Relaxed structures from a DFT study of an O vacancy in a stack of monoclinic HfO2(010) between Mo(110) electrodes with 5.6 more O per nm²

They can include metastable forms and reference structures, such as a clean host or a free molecule. Learned potentials proposed many of the starting structures, and made any amorphous part.

A periodic cell (Hf56Mo75O123), relaxed in r2SCAN:
254
Lattice="10.59 0 0 -1.6816 10.0883 0 -0.1836 -0.7258 30.254" pbc="T T T"
Mo 7.871 5.612 0.008
Mo 7.56 0.459 0.11
Mo 4.965 2.45 0.051
Mo 7.635 3.059 0.09
Mo -0.212 3.806 0.119
Mo -0.06 6.423 0.084
Mo 8.121 8.317 0.063
Mo 0.21 9.089 0.117
Mo 6.173 1.346 2.149
Mo 3.758 3.4 2.14
Mo 3.997 6.084 2.128
Mo 4.232 8.749 2.122
Mo 0.775 0 2.166
Mo 3.484 0.68 2.178
Mo 8.965 2.051 2.239
Mo 1.032 2.679 2.175
Mo 6.451 4.066 2.238
Mo 9.143 4.735 2.247
Mo 1.302 5.409 2.224
Mo 6.673 6.746 2.209
Mo -1.172 7.382 2.23
Mo 1.536 8.065 2.217
Mo 6.988 9.457 2.153
Mo 7.422 0.353 4.378
Mo 10.126 1.016 4.404
Mo 2.266 1.694 4.382
Mo 4.957 2.363 4.37
Mo 7.67 3.05 4.38
Mo -0.181 3.718 4.432
Mo 2.522 4.408 4.398
Mo 5.202 5.06 4.405
Mo 7.936 5.727 4.432
Mo 0.068 6.4 4.448
Mo 2.786 7.099 4.415
Mo 5.485 7.748 4.391
Mo 8.208 8.418 4.433
Mo 0.321 9.081 4.428
Mo 3.028 9.756 4.388
Mo 6.22 1.339 6.524
Mo 3.509 0.679 6.607
Mo 8.912 1.98 6.584
Mo 1.07 2.728 6.566
Mo 3.75 3.386 6.645
Mo 6.425 4.023 6.559
Mo 9.183 4.71 6.602
Mo 6.704 6.713 6.624
Mo 4.278 8.765 6.615
Mo 6.967 9.37 6.633
Mo 0.789 -0.029 6.653
Mo 1.322 5.43 6.676
Mo 3.995 6.075 6.678
Mo -1.162 7.362 6.694
Mo 1.521 8.056 6.698
Mo 10.188 1.135 8.638
Mo -0.164 3.753 8.646
Mo 3.107 9.787 8.646
Mo 5.038 2.327 8.721
Mo 7.636 2.954 8.694
Mo 7.857 5.642 8.652
Mo 0.22 9.098 8.749
Mo 7.416 0.372 8.845
Mo 2.287 1.651 8.793
Mo 2.515 4.273 8.813
Mo 5.262 5.052 8.871
Mo 2.772 7.202 8.914
Mo 5.466 7.724 8.87
Mo 8.079 8.396 8.943
Mo 0.05 6.3 9.169
O 9.288 0.022 10.014
O 3.612 5.378 10.188
O -0.246 2.374 10.442
O -0.938 8.014 10.393
O 2.352 2.943 10.525
O 2.151 0.234 10.61
O 6.671 5.278 10.587
O 6.855 7.808 10.58
O 4.107 7.909 10.552
O 5.008 2.76 10.715
O 7.768 3.009 10.717
O 1.47 7.158 10.674
O 7.01 0.398 10.945
O -0.501 5.273 11.251
Hf 8.76 1.449 11.484
Hf 3.587 1.53 11.539
Hf 8.238 6.371 11.533
Hf 0.777 3.703 11.606
Hf 2.969 6.418 11.791
Hf 0.317 8.709 11.919
Hf 5.518 8.74 11.936
Hf 6.312 3.691 11.965
O 2.073 9.776 12.512
O 8.88 -0.225 12.695
O 2.207 4.803 12.786
O 7.879 4.857 12.896
O 2.258 2.258 13.031
O -0.416 2.713 13.043
O -1.134 7.401 13.03
O 5.06 4.957 13.129
O 6.789 7.358 13.111
O 4.129 7.459 13.094
O 7.506 2.32 13.165
O 4.862 2.371 13.153
O 1.502 7.428 13.22
O 1.004 -0.235 13.366
O 6.301 -0.26 13.55
Hf 3.568 3.739 14.064
Hf 2.894 8.84 14.148
Hf 8.146 8.78 14.06
Hf 8.807 3.683 14.239
Hf 0.973 1.483 14.516
Hf 5.465 6.497 14.524
Hf 6.224 1.46 14.593
Hf 0.188 6.728 14.655
O 9.828 0.448 15.177
O 3.736 5.444 15.235
O 9.176 5.471 15.17
O 4.49 0.438 15.256
O 2.357 2.869 15.569
O 6.906 7.89 15.61
O 7.653 2.819 15.659
O -0.282 2.881 15.678
O 4.995 2.902 15.714
O 4.255 7.869 15.687
O -1.043 7.957 15.696
O 1.592 7.959 15.683
O 6.447 5.382 15.918
O 1.106 5.452 15.938
O 7.17 0.413 16.112
O 1.859 0.451 16.054
Hf 8.931 1.426 16.733
Hf 3.598 1.516 16.731
Hf 2.822 6.501 16.713
Hf 8.11 6.501 16.695
Hf 1.024 3.735 17.131
Hf 6.313 3.715 17.167
Hf 0.225 8.824 17.204
Hf 5.519 8.751 17.153
O 8.959 -0.3 17.805
O 3.627 -0.231 17.843
O 2.769 4.775 17.808
O 8.081 4.768 17.782
O -0.388 2.329 18.193
O 4.901 2.331 18.216
O 6.743 7.338 18.247
O -1.209 7.386 18.176
O 4.082 7.374 18.199
O 7.549 2.336 18.27
O 2.24 2.358 18.26
O 1.436 7.385 18.278
O 0.124 4.79 18.605
O 5.416 4.794 18.617
O 0.99 -0.266 18.687
O 6.301 -0.297 18.673
Hf 3.685 3.731 19.319
Hf 8.981 3.722 19.299
Hf 8.159 8.748 19.322
Hf 2.861 8.762 19.317
Hf 0.154 6.501 19.749
Hf 5.438 6.513 19.749
Hf 6.284 1.45 19.755
Hf 0.978 1.472 19.762
O 4.546 0.401 20.422
O 9.83 0.411 20.402
O 3.698 5.461 20.403
O 8.986 5.465 20.378
O 2.417 2.838 20.785
O 7.709 2.845 20.769
O 1.577 7.895 20.788
O 6.864 7.896 20.77
O -0.239 2.862 20.851
O 5.056 2.852 20.855
O -1.07 7.889 20.859
O 4.219 7.886 20.884
O 1.058 5.44 21.226
O 6.345 5.45 21.221
O 1.888 0.411 21.257
O 7.189 0.405 21.251
Hf 3.633 1.444 21.912
Hf 8.929 1.461 21.906
Hf 2.789 6.504 21.924
Hf 8.081 6.503 21.898
Hf 1.058 3.691 22.34
Hf 6.344 3.712 22.322
Hf 0.22 8.749 22.345
Hf 5.496 8.755 22.356
O 3.632 -0.282 23.037
O 8.93 -0.277 23.015
O 2.797 4.752 22.992
O 8.092 4.76 22.957
O -0.358 2.298 23.364
O 4.919 2.307 23.365
O 7.566 2.319 23.413
O -1.217 7.373 23.375
O 1.425 7.354 23.425
O 4.064 7.368 23.422
O 6.716 7.356 23.426
O 2.278 2.31 23.473
O 6.255 -0.282 23.82
O 5.438 4.749 23.818
O 0.153 4.754 23.8
O 1.023 -0.291 23.855
Hf 3.695 3.695 24.486
Hf 8.998 3.714 24.458
Hf 2.867 8.779 24.539
Hf 8.181 8.77 24.477
Hf 6.268 1.465 24.916
Hf 0.164 6.459 24.915
Hf 5.455 6.466 24.942
Hf 1.032 1.414 24.999
O 3.729 5.38 25.623
O 9.005 5.444 25.562
O 9.95 0.335 25.684
O 4.605 0.377 25.726
O 7.679 2.884 25.885
O 1.598 7.815 25.915
O 6.931 7.877 25.906
O -0.269 2.828 25.973
O 5.072 2.84 26.006
O 2.379 2.886 25.992
O -1.022 7.869 26.084
O 4.252 7.789 26.174
O 7.292 0.344 26.257
O 1.028 5.419 26.431
O 6.398 5.481 26.412
O 2.08 0.37 26.474
Hf 8.875 1.527 27.039
Hf 2.785 6.368 27.131
Hf 8.162 6.509 27.132
Hf 3.681 1.672 27.162
Hf 0.302 8.659 27.443
Hf 5.686 8.767 27.378
Hf 6.415 3.747 27.524
Hf 0.872 3.62 27.588
O 8.084 4.829 28.218
O 7.379 2.178 28.315
O 8.71 -0.093 28.38
O 1.971 7.791 28.439
O -0.464 2.252 28.474
O 2.162 2.333 28.514
O 4.725 3.04 28.505
O 2.148 4.933 28.533
O 6.805 7.381 28.481
O -0.883 7.199 28.645
O 3.942 0.453 28.82
O 4.22 6.049 28.823
O 1.095 -0.286 28.941
O 4.498 8.768 29.03
Mo 9.915 0.343 30.091
Mo 2.114 0.995 30.217
Mo 2.184 3.642 30.239
Mo 5.017 4.435 30.173
Mo 2.497 6.32 30.175
Mo 5.399 7.043 30.175
Mo 2.66 8.973 30.186

A periodic cell (Hf56Mo75O123), relaxed in HSE06:
254
Lattice="10.59 0 0 -1.6816 10.0883 0 -0.1836 -0.7258 30.254" pbc="T T T"
Mo 2.353 4.365 0
Mo 7.872 5.62 0.033
Mo 7.581 0.465 0.123
Mo 4.956 2.458 0.084
Mo 7.641 3.063 0.113
Mo -0.188 3.808 0.145
Mo -0.058 6.439 0.109
Mo 8.111 8.302 0.085
Mo 0.201 9.101 0.147
Mo 3.762 3.401 2.146
Mo 4.004 6.081 2.137
Mo 4.229 8.752 2.13
Mo 0.78 0.002 2.168
Mo 3.486 0.679 2.192
Mo 6.172 1.346 2.154
Mo 8.971 2.05 2.245
Mo 1.029 2.677 2.195
Mo 6.462 4.06 2.25
Mo 1.305 5.414 2.237
Mo 6.672 6.743 2.225
Mo -1.167 7.378 2.236
Mo 1.536 8.063 2.232
Mo 6.993 9.46 2.152
Mo 9.15 4.736 2.251
Mo 7.424 0.354 4.379
Mo 10.12 1.016 4.403
Mo 2.267 1.692 4.38
Mo 4.96 2.363 4.368
Mo 7.671 3.055 4.374
Mo -0.179 3.712 4.431
Mo 2.521 4.414 4.401
Mo 5.203 5.056 4.403
Mo 7.94 5.725 4.427
Mo 0.069 6.4 4.45
Mo 2.793 7.108 4.409
Mo 5.488 7.747 4.384
Mo 8.215 8.416 4.434
Mo 0.321 9.078 4.425
Mo 3.028 9.754 4.385
Mo 6.223 1.341 6.506
Mo 6.429 4.021 6.543
Mo 3.516 0.678 6.602
Mo 8.91 1.978 6.577
Mo 1.067 2.73 6.562
Mo 3.758 3.384 6.633
Mo 9.184 4.709 6.598
Mo 1.339 5.426 6.646
Mo 6.707 6.71 6.607
Mo 4.278 8.773 6.613
Mo 6.966 9.365 6.621
Mo 0.788 -0.03 6.654
Mo 4.001 6.07 6.669
Mo -1.157 7.358 6.672
Mo 1.519 8.058 6.695
Mo 10.168 1.137 8.613
Mo -0.144 3.746 8.607
Mo 7.846 5.639 8.616
Mo 3.124 9.79 8.619
Mo 5.048 2.338 8.697
Mo 7.628 2.948 8.677
Mo 0.216 9.106 8.717
Mo 7.425 0.38 8.819
Mo 2.293 1.659 8.764
Mo 2.522 4.26 8.786
Mo 5.259 5.051 8.84
Mo 2.781 7.195 8.891
Mo 5.475 7.718 8.851
Mo 8.075 8.395 8.919
Mo 0.049 6.32 9.143
O 9.267 0.011 9.968
O 3.613 5.392 10.136
O -0.924 8.013 10.335
O -0.26 2.38 10.411
O 2.347 2.94 10.498
O 6.851 7.805 10.547
O 4.108 7.911 10.511
O 2.16 0.23 10.58
O 6.68 5.283 10.553
O 1.471 7.146 10.635
O 5.002 2.759 10.691
O 7.754 3.011 10.69
O 7.01 0.393 10.911
O -0.508 5.295 11.202
Hf 8.743 1.447 11.439
Hf 3.579 1.533 11.509
Hf 8.238 6.366 11.502
Hf 0.766 3.72 11.553
Hf 2.967 6.42 11.755
Hf 6.307 3.697 11.934
Hf 0.317 8.715 11.889
Hf 5.52 8.742 11.908
O 2.06 9.777 12.496
O 8.877 -0.218 12.666
O 2.212 4.801 12.741
O 7.88 4.861 12.868
O 2.269 2.259 13.021
O -0.402 2.753 13.027
O -1.138 7.411 13.002
O 7.507 2.331 13.143
O 4.865 2.381 13.133
O 5.058 4.958 13.115
O 6.781 7.374 13.095
O 4.125 7.461 13.065
O 1.497 7.431 13.195
O 0.996 -0.231 13.341
O 6.292 -0.258 13.524
Hf 3.566 3.741 14.043
Hf 8.143 8.791 14.039
Hf 2.894 8.843 14.127
Hf 8.804 3.687 14.219
Hf 0.975 1.488 14.498
Hf 5.461 6.498 14.507
Hf 6.223 1.461 14.572
Hf 0.186 6.734 14.641
O 4.5 0.436 15.248
O 9.832 0.452 15.162
O 3.735 5.446 15.219
O 9.179 5.475 15.151
O 7.653 2.816 15.644
O 2.357 2.87 15.559
O 6.907 7.887 15.599
O -0.284 2.875 15.669
O 4.998 2.892 15.705
O 4.256 7.864 15.674
O -1.044 7.954 15.685
O 1.591 7.956 15.669
O 6.45 5.386 15.906
O 1.106 5.459 15.928
O 1.866 0.454 16.038
O 7.178 0.414 16.094
Hf 8.929 1.427 16.723
Hf 3.597 1.515 16.721
Hf 2.82 6.5 16.704
Hf 8.106 6.503 16.687
Hf 1.023 3.74 17.124
Hf 5.519 8.756 17.144
Hf 6.313 3.719 17.158
Hf 0.225 8.83 17.197
O 8.95 -0.295 17.806
O 3.618 -0.227 17.843
O 2.76 4.779 17.806
O 8.073 4.772 17.779
O -0.392 2.338 18.191
O 4.897 2.341 18.213
O 6.739 7.349 18.244
O -1.213 7.395 18.173
O 4.078 7.382 18.194
O 7.545 2.346 18.267
O 2.236 2.367 18.256
O 1.432 7.397 18.276
O 0.117 4.792 18.602
O 5.407 4.796 18.612
O 0.981 -0.262 18.679
O 6.29 -0.294 18.665
Hf 3.684 3.734 19.319
Hf 8.98 3.726 19.299
Hf 2.862 8.765 19.318
Hf 8.158 8.752 19.323
Hf 6.282 1.448 19.756
Hf 0.976 1.47 19.764
Hf 0.152 6.499 19.752
Hf 5.437 6.51 19.75
O 4.553 0.399 20.43
O 9.838 0.409 20.413
O 3.706 5.459 20.412
O 8.994 5.463 20.389
O 2.417 2.83 20.789
O 7.711 2.836 20.773
O 1.579 7.887 20.795
O 6.866 7.887 20.775
O 5.057 2.844 20.861
O -0.238 2.853 20.859
O -1.069 7.882 20.867
O 4.221 7.879 20.888
O 1.063 5.439 21.231
O 6.354 5.448 21.223
O 1.895 0.407 21.259
O 7.196 0.404 21.253
Hf 3.631 1.44 21.92
Hf 8.927 1.458 21.917
Hf 2.786 6.5 21.934
Hf 8.08 6.499 21.91
Hf 6.345 3.713 22.331
Hf 1.057 3.694 22.352
Hf 0.221 8.751 22.358
Hf 5.496 8.757 22.365
O 8.922 -0.278 23.032
O 2.787 4.751 23.007
O 8.085 4.76 22.979
O 3.625 -0.282 23.054
O -0.364 2.306 23.384
O 4.916 2.31 23.379
O 7.562 2.324 23.426
O -1.22 7.378 23.393
O 1.423 7.36 23.444
O 4.061 7.374 23.434
O 6.713 7.362 23.44
O 2.272 2.314 23.484
O 6.247 -0.284 23.834
O 5.429 4.748 23.825
O 0.147 4.753 23.818
O 1.016 -0.291 23.871
Hf 3.695 3.69 24.5
Hf 8.997 3.712 24.48
Hf 8.179 8.772 24.496
Hf 2.865 8.778 24.557
Hf 6.267 1.46 24.936
Hf 0.162 6.451 24.941
Hf 1.032 1.408 25.025
Hf 5.453 6.459 24.957
O 3.735 5.373 25.642
O 9.013 5.44 25.592
O 9.955 0.332 25.706
O 4.612 0.372 25.753
O 7.681 2.87 25.905
O 1.601 7.802 25.943
O 6.93 7.873 25.93
O -0.271 2.819 26.016
O 5.071 2.832 26.029
O 2.387 2.863 26.005
O -1.019 7.857 26.121
O 4.254 7.776 26.196
O 7.292 0.341 26.283
O 6.404 5.476 26.425
O 2.086 0.356 26.501
O 1.031 5.412 26.463
Hf 8.871 1.517 27.071
Hf 3.676 1.673 27.189
Hf 2.787 6.352 27.156
Hf 8.15 6.505 27.157
Hf 5.679 8.761 27.408
Hf 0.311 8.647 27.477
Hf 0.855 3.623 27.641
Hf 6.412 3.745 27.555
O 7.398 2.198 28.345
O 8.061 4.838 28.253
O 8.689 -0.099 28.411
O -0.453 2.194 28.528
O 2.162 2.339 28.538
O 4.731 3.024 28.535
O 6.799 7.383 28.508
O 1.995 7.774 28.472
O 2.164 4.921 28.559
O -0.877 7.208 28.698
O 3.906 0.459 28.882
O 4.224 6.033 28.872
O 1.117 -0.291 28.977
O 4.506 8.76 29.075
Mo 9.913 0.369 30.092
Mo 2.138 1.002 30.223
Mo 5.018 4.45 30.199
Mo 2.496 6.324 30.182
Mo 5.412 7.04 30.196
Mo 2.658 8.97 30.212

A periodic cell (Hf56Mo75O123, net moment 1 μB), relaxed in HSE06:
254
Lattice="10.59 0 0 -1.6816 10.0883 0 -0.1836 -0.7258 30.254" pbc="T T T"
Mo 2.351 4.384 0
Mo 7.86 5.647 0.036
Mo 7.584 0.49 0.12
Mo 4.966 2.487 0.08
Mo 7.633 3.081 0.11
Mo -0.193 3.83 0.149
Mo -0.061 6.467 0.102
Mo 8.104 8.322 0.088
Mo 0.174 9.123 0.145
Mo 6.173 1.379 2.15
Mo 3.751 3.432 2.145
Mo 4 6.112 2.134
Mo 4.22 8.782 2.122
Mo 0.775 0.039 2.168
Mo 3.478 0.711 2.177
Mo 8.961 2.083 2.248
Mo 1.018 2.705 2.189
Mo 9.137 4.768 2.248
Mo 1.298 5.444 2.231
Mo 6.659 6.772 2.23
Mo -1.176 7.406 2.23
Mo 1.525 8.091 2.218
Mo 6.987 9.485 2.153
Mo 6.456 4.094 2.253
Mo 7.413 0.399 4.385
Mo 10.106 1.063 4.393
Mo 2.254 1.744 4.386
Mo 4.952 2.408 4.37
Mo 7.663 3.095 4.378
Mo -0.195 3.756 4.431
Mo 2.518 4.455 4.384
Mo 5.193 5.095 4.404
Mo 7.932 5.768 4.431
Mo 0.051 6.435 4.432
Mo 2.778 7.136 4.402
Mo 5.481 7.784 4.388
Mo 8.2 8.465 4.429
Mo 0.304 9.121 4.418
Mo 3.03 9.8 4.359
Mo 6.211 1.376 6.501
Mo 1.073 2.752 6.534
Mo 0.773 0.024 6.645
Mo 3.511 0.735 6.583
Mo 8.918 2.054 6.592
Mo 3.744 3.43 6.634
Mo 6.416 4.082 6.556
Mo 9.181 4.765 6.617
Mo 6.68 6.768 6.611
Mo 1.527 8.127 6.616
Mo 4.249 8.81 6.607
Mo 6.961 9.436 6.61
Mo 1.288 5.448 6.657
Mo 3.98 6.116 6.659
Mo -1.192 7.412 6.675
Mo 10.175 1.272 8.634
Mo 3.067 9.829 8.613
Mo 2.267 1.719 8.741
Mo 5.051 2.362 8.694
Mo 7.594 2.936 8.67
Mo 7.878 5.617 8.715
Mo 0.253 9.185 8.701
Mo 7.417 0.4 8.811
Mo -0.194 3.885 8.821
Mo 2.464 4.286 8.793
Mo 5.286 5.091 8.827
Mo 5.467 7.767 8.824
Mo 0.088 6.534 8.912
Mo 2.707 7.231 8.872
Mo 7.992 8.427 8.889
O 9.297 0.071 9.946
O 3.574 5.428 10.07
O 9.443 5.404 10.17
O -0.934 8.12 10.217
O -0.224 2.453 10.491
O 2.44 2.868 10.513
O 4.071 7.904 10.514
O 2.157 0.243 10.601
O 6.565 5.278 10.589
O 1.378 7.119 10.64
O 6.81 7.862 10.566
O 5.031 2.779 10.676
O 7.772 2.967 10.678
O 7.02 0.378 10.924
Hf 3.697 1.436 11.454
Hf 8.78 1.423 11.485
Hf 8.084 6.439 11.48
Hf 2.92 6.438 11.713
Hf 1.025 3.383 11.825
Hf 0.302 8.68 11.857
Hf 5.473 8.74 11.936
Hf 6.346 3.649 11.951
O 2.08 9.697 12.472
O 8.876 -0.276 12.674
O 2.44 4.72 12.691
O 8.025 4.81 12.739
O -1.159 7.356 12.894
O 2.262 2.183 13.004
O -0.392 2.43 13.043
O 4.886 2.304 13.108
O 7.539 2.303 13.149
O 6.765 7.323 13.097
O 4.113 7.388 13.073
O 1.48 7.361 13.175
O 5.245 4.846 13.279
O 1.015 -0.312 13.371
O 6.288 -0.308 13.546
Hf 8.156 8.73 14.046
Hf 3.659 3.696 14.094
Hf 2.874 8.777 14.146
Hf 8.911 3.673 14.163
Hf 5.464 6.475 14.547
Hf 0.976 1.381 14.55
Hf 6.251 1.429 14.579
Hf 0.163 6.569 14.589
O 4.497 0.399 15.233
O 9.849 0.367 15.201
O 3.731 5.412 15.229
O 9.09 5.429 15.196
O 2.39 2.798 15.552
O 7.698 2.815 15.63
O 6.897 7.86 15.6
O -0.247 2.812 15.67
O 5.03 2.846 15.7
O 4.239 7.844 15.69
O -1.045 7.869 15.651
O 1.584 7.877 15.651
O 1.093 5.4 15.956
O 6.409 5.387 15.986
O 1.881 0.383 16.069
O 7.18 0.395 16.101
Hf 8.934 1.411 16.723
Hf 3.616 1.453 16.735
Hf 2.812 6.466 16.715
Hf 8.102 6.472 16.7
Hf 1.04 3.691 17.134
Hf 6.34 3.688 17.163
Hf 0.224 8.743 17.179
Hf 5.52 8.73 17.156
O 3.63 -0.294 17.834
O 8.945 -0.317 17.816
O 2.776 4.732 17.805
O 8.082 4.742 17.806
O -0.379 2.303 18.193
O 4.912 2.303 18.211
O 4.08 7.347 18.202
O -1.21 7.357 18.175
O 2.256 2.316 18.26
O 7.564 2.308 18.274
O 1.437 7.343 18.28
O 6.736 7.333 18.261
O 0.135 4.748 18.617
O 5.425 4.75 18.635
O 0.995 -0.309 18.674
O 6.292 -0.323 18.671
Hf 3.698 3.701 19.321
Hf 8.994 3.694 19.308
Hf 2.866 8.732 19.323
Hf 8.164 8.729 19.322
Hf 0.988 1.426 19.759
Hf 6.29 1.42 19.759
Hf 0.157 6.463 19.759
Hf 5.443 6.478 19.753
O 4.557 0.372 20.43
O 9.848 0.38 20.417
O 3.708 5.43 20.414
O 9.004 5.431 20.4
O 2.425 2.802 20.792
O 7.718 2.813 20.78
O 1.583 7.86 20.798
O 6.873 7.865 20.785
O -0.227 2.818 20.865
O 5.067 2.814 20.866
O -1.063 7.853 20.872
O 4.228 7.85 20.895
O 1.071 5.414 21.24
O 6.361 5.426 21.232
O 1.905 0.38 21.262
O 7.205 0.379 21.256
Hf 3.639 1.418 21.921
Hf 8.936 1.436 21.919
Hf 2.794 6.478 21.935
Hf 8.087 6.481 21.911
Hf 6.353 3.692 22.334
Hf 1.064 3.668 22.353
Hf 0.226 8.727 22.359
Hf 5.503 8.735 22.366
O 8.929 -0.296 23.035
O 2.794 4.732 23.01
O 8.089 4.743 22.985
O 3.631 -0.301 23.057
O -0.358 2.289 23.392
O 4.921 2.294 23.383
O 7.571 2.305 23.43
O 1.43 7.341 23.447
O 6.72 7.344 23.446
O -1.215 7.362 23.398
O 4.066 7.358 23.44
O 2.28 2.294 23.486
O 6.255 -0.3 23.838
O 0.154 4.736 23.822
O 5.436 4.733 23.83
O 1.024 -0.306 23.875
Hf 3.7 3.679 24.5
Hf 9.003 3.701 24.481
Hf 8.186 8.76 24.498
Hf 2.871 8.768 24.559
Hf 6.271 1.448 24.935
Hf 0.167 6.439 24.939
Hf 1.037 1.396 25.024
Hf 5.456 6.449 24.955
O 3.739 5.363 25.647
O 9.019 5.428 25.598
O 9.96 0.322 25.711
O 4.617 0.363 25.758
O 7.684 2.865 25.906
O 1.604 7.795 25.945
O 6.932 7.87 25.933
O -0.266 2.809 26.024
O 5.077 2.822 26.032
O 2.39 2.859 26.005
O -1.014 7.849 26.119
O 4.259 7.769 26.2
O 7.298 0.338 26.287
O 6.409 5.473 26.426
O 2.095 0.353 26.503
O 1.037 5.405 26.464
Hf 8.875 1.513 27.071
Hf 3.677 1.674 27.185
Hf 2.791 6.353 27.153
Hf 8.152 6.506 27.154
Hf 5.679 8.759 27.408
Hf 6.413 3.745 27.549
Hf 0.313 8.643 27.479
Hf 0.856 3.624 27.64
O 7.404 2.207 28.346
O 8.056 4.845 28.262
O 8.687 -0.094 28.416
O -0.456 2.196 28.541
O 2.162 2.35 28.54
O 4.726 3.047 28.532
O 6.799 7.388 28.509
O 2.005 7.785 28.471
O 2.16 4.932 28.563
O -0.88 7.215 28.69
O 3.913 0.482 28.894
O 4.221 6.049 28.877
O 1.115 -0.275 28.963
O 4.506 8.784 29.077
Mo 9.922 0.391 30.083
Mo 2.141 1.01 30.218
Mo 5.014 4.469 30.197
Mo 2.481 6.345 30.178
Mo 5.404 7.063 30.2
Mo 2.66 8.989 30.214
